Relaxed point defects in TeO2 (P212121)

Each is one defect in a periodic cell, named by the atoms that it adds and removes. Nearby atoms may have rearranged, and its site needn't be the most stable one. Unless it was free, the lattice is the bulk crystal's, which may come from another functional.

One interstitial P atom (O32PTe16, charge +2, atomic moments summing to 0.7 μB), loosely relaxed in r2SCAN:
49
Lattice="0 -9.7633 0 0 -4.8816 8.7853 -8.8658 -4.8816 0" pbc="T T T"
O -3.131 -11.356 0.349
O -3.297 -6.642 0.313
O -7.659 -6.608 0.351
O -7.853 -11.413 0.53
Te -5.012 -7.37 0.681
Te -0.576 -2.247 0.831
Te -4.853 -11.979 0.892
Te -0.819 -6.937 0.868
O -6.572 -13.958 1.342
O -3.303 -3.613 1.921
O -3.828 -8.481 1.979
O -8.13 -8.432 2.052
O -5.345 -6.273 2.251
O -0.882 -10.981 2.361
O -1.037 -5.928 2.402
O -5.134 -11.04 2.465
P -6.333 -5.043 2.572
Te -8.373 -9.51 3.529
Te -4.031 -9.519 3.524
Te -3.321 -4.573 3.497
O -5.419 -14.064 3.639
Te -8.679 -14.739 3.769
O -5.824 -9.027 4.016
O -1.563 -8.886 3.951
O -1.302 -4.008 4.037
O -7.956 -13.037 4.813
O -3.451 -12.874 4.774
O -3.693 -7.865 4.767
O -7.987 -8.102 4.899
Te -6.204 -7.474 5.349
Te -1.903 -7.42 5.273
Te -6.353 -12.275 5.426
Te -1.75 -12.162 5.412
O -3.144 -10.923 6.344
O -7.487 -10.972 6.354
O -3.034 -5.903 6.353
O -7.466 -15.986 6.563
O -5.989 -13.441 6.819
O -5.831 -8.57 6.808
O -1.737 -8.507 6.793
O -1.475 -13.232 6.888
Te -2.981 -9.821 7.84
Te -2.719 -14.696 7.903
Te -7.177 -9.886 7.929
Te -7.261 -14.825 7.99
O -5.453 -10.672 8.212
O -1.197 -10.387 8.385
O -0.956 -5.521 8.373
O -5.505 -15.281 8.561

One interstitial P atom (O32PTe16, charge +4, atomic moments summing to 0.6 μB), loosely relaxed in r2SCAN:
49
Lattice="0 -9.7633 0 0 -4.8816 8.7853 -8.8658 -4.8816 0" pbc="T T T"
O -6.157 -9.726 0.015
O -3.44 -11.495 0.121
O -7.803 -6.668 0.316
O -3.179 -6.695 0.303
O -7.71 -11.507 0.63
Te -4.796 -12.558 0.746
Te -0.742 -2.097 0.772
Te -4.903 -7.148 0.995
Te -0.69 -7.187 1.066
P -6.789 -10.408 1.195
O -5.633 -11.154 1.98
O -3.592 -8.508 2.027
O -3.569 -3.571 1.983
O -7.545 -9.434 2.119
O -8.18 -13.398 2.155
O -0.846 -10.949 2.392
O -5.026 -6.034 2.484
O -0.895 -6.214 2.624
Te -8.381 -14.636 3.5
Te -3.689 -9.516 3.587
Te -3.863 -4.676 3.572
O -1.146 -3.978 3.795
O -5.58 -13.755 3.91
Te -8.445 -9.868 3.892
O -5.501 -9.183 4.095
O -1.242 -9.166 4.164
O -3.335 -12.764 4.652
O -7.777 -8.167 4.708
O -3.352 -8.053 4.827
Te -6.006 -12.091 5.071
O -7.847 -13.291 5.154
Te -1.621 -12.254 5.243
Te -6.038 -7.562 5.269
Te -1.576 -7.52 5.346
O -2.93 -6.008 6.176
O -7.267 -15.863 6.307
O -7.325 -10.968 6.378
O -2.803 -10.929 6.353
O -5.763 -13.287 6.634
O -1.453 -13.457 6.695
O -5.867 -8.535 6.855
Te -7.447 -14.156 7.014
O -1.452 -8.443 6.957
Te -2.813 -14.633 7.625
Te -2.674 -9.952 7.928
Te -7.143 -9.906 7.899
O -1.161 -5.457 8.431
O -5.439 -10.399 8.581
O -0.965 -10.436 8.619

One interstitial Cl atom (ClO32Te16, charge -1), relaxed in r2SCAN:
49
Lattice="0 -9.7633 0 0 -4.8816 8.7853 -8.8658 -4.8816 0" pbc="T T T"
O -7.866 -11.769 0.161
O -3.269 -6.543 0.306
O -7.712 -6.687 0.418
Te -4.802 -12.001 0.817
Te -0.715 -7.225 0.901
Te -0.574 -2.38 0.941
Te -4.943 -7.103 0.986
O -4.039 -10.433 1.553
O -8.381 -13.578 1.932
O -8.235 -8.667 1.965
O -3.588 -3.469 2.146
O -3.493 -8.017 2.308
O -5.263 -5.824 2.287
O -0.806 -6.157 2.439
O -0.825 -11.148 2.494
Cl -6.423 -11.43 2.742
Te -8.433 -14.605 3.468
Te -8.504 -9.633 3.542
Te -3.868 -9.428 3.483
Te -3.895 -4.656 3.564
O -5.66 -8.827 3.83
O -1.359 -4.114 4.03
O -1.295 -9.21 4.088
O -5.649 -14.038 4.228
O -7.945 -7.945 4.632
O -7.955 -13.07 4.82
O -3.503 -12.929 4.915
O -3.419 -8.112 4.997
Te -6.239 -7.454 5.279
Te -1.628 -7.526 5.298
Te -6.242 -12.464 5.406
Te -1.748 -12.317 5.365
O -2.683 -5.912 6.128
O -7.618 -15.86 6.303
O -2.984 -10.903 6.347
O -7.645 -11.047 6.417
O -6.067 -8.668 6.674
O -6.103 -13.491 6.95
O -1.474 -13.312 6.912
O -1.369 -8.525 6.854
Te -2.764 -14.924 7.834
Te -7.338 -14.947 7.904
Te -7.272 -9.985 7.899
Te -2.779 -9.836 7.853
O -5.588 -15.604 8.214
O -5.52 -10.602 8.311
O -3.265 -7.029 8.419
O -1.086 -10.423 8.493
O -1.065 -5.569 8.565

One interstitial Cl atom (ClO32Te16, charge +1), loosely relaxed in r2SCAN:
49
Lattice="0 -9.7633 0 0 -4.8816 8.7853 -8.8658 -4.8816 0" pbc="T T T"
O -7.716 -11.753 0.096
O -3.24 -1.918 0.122
O -3.197 -6.548 0.348
O -7.697 -6.66 0.439
Te -4.964 -12.274 0.568
Te -0.564 -7.242 0.855
Te -4.923 -7.114 0.913
Te -0.593 -2.274 0.966
Cl -6.428 -9.86 1.856
O -8.116 -13.414 1.982
O -3.756 -3.557 1.997
O -5.169 -10.989 2.064
O -8.259 -8.567 2.118
O -3.62 -8.428 2.111
O -0.779 -6.13 2.348
O -5.22 -6.06 2.417
O -0.82 -10.966 2.469
Te -8.318 -14.482 3.494
Te -3.98 -4.653 3.497
Te -8.555 -9.712 3.596
Te -3.618 -9.443 3.673
O -5.721 -13.87 4.018
O -1.195 -9.006 4.069
O -1.388 -4.177 4.08
O -5.41 -9.227 4.306
O -7.899 -12.921 4.78
O -3.522 -12.836 4.792
O -7.866 -8.195 4.802
O -3.286 -7.951 4.866
Te -1.766 -12.326 5.331
Te -6.15 -7.585 5.301
Te -6.161 -12.345 5.352
Te -1.502 -7.409 5.372
O -7.508 -15.842 6.165
O -2.962 -10.855 6.332
O -2.835 -6.007 6.298
O -7.491 -11.04 6.446
O -5.919 -13.449 6.822
O -1.557 -13.344 6.881
O -5.978 -8.528 6.899
O -1.329 -8.484 6.873
Te -7.226 -14.932 7.751
Te -2.771 -14.803 7.873
Te -7.25 -9.969 7.947
Te -2.678 -9.873 7.888
O -5.462 -15.638 8.1
O -0.967 -10.5 8.399
O -5.477 -10.455 8.465
O -1.048 -5.549 8.514

One interstitial Cl atom (ClO32Te16, atomic moments summing to 0.8 μB), loosely relaxed in r2SCAN:
49
Lattice="0 -9.7633 0 0 -4.8816 8.7853 -8.8658 -4.8816 0" pbc="T T T"
O -7.88 -11.791 0.169
O -3.253 -6.543 0.314
O -7.699 -6.678 0.43
Te -4.742 -11.861 0.871
Te -0.738 -7.243 0.907
Te -0.564 -2.373 0.925
Te -4.925 -7.099 1
O -4.037 -10.29 1.559
O -8.405 -13.58 1.936
O -8.231 -8.667 1.953
O -3.687 -3.422 2.079
O -5.272 -5.783 2.273
O -3.489 -7.935 2.382
O -0.812 -6.162 2.435
O -0.844 -11.148 2.482
Cl -6.423 -11.488 2.669
Te -8.446 -14.616 3.466
Te -8.504 -9.649 3.513
Te -3.819 -9.381 3.534
Te -3.945 -4.654 3.525
O -5.643 -8.87 3.863
O -1.353 -4.148 4.024
O -1.297 -9.206 4.107
O -5.659 -14.064 4.246
O -7.947 -8.016 4.655
O -7.951 -13.076 4.818
O -3.5 -12.895 4.833
O -3.404 -8.109 5.052
Te -1.749 -12.318 5.326
Te -6.239 -7.495 5.284
Te -1.602 -7.518 5.32
Te -6.253 -12.48 5.447
O -2.712 -5.914 6.116
O -7.649 -15.896 6.302
O -2.965 -10.92 6.333
O -7.618 -11.079 6.43
O -6.044 -8.687 6.692
O -1.499 -13.327 6.884
O -1.348 -8.517 6.876
O -6.096 -13.533 6.969
Te -2.72 -14.857 7.781
Te -2.771 -9.845 7.837
Te -7.402 -14.986 7.902
Te -7.25 -9.993 7.904
O -5.622 -15.654 8.221
O -5.5 -10.611 8.319
O -1.078 -10.445 8.479
O -3.265 -7.008 8.456
O -1.049 -5.569 8.523
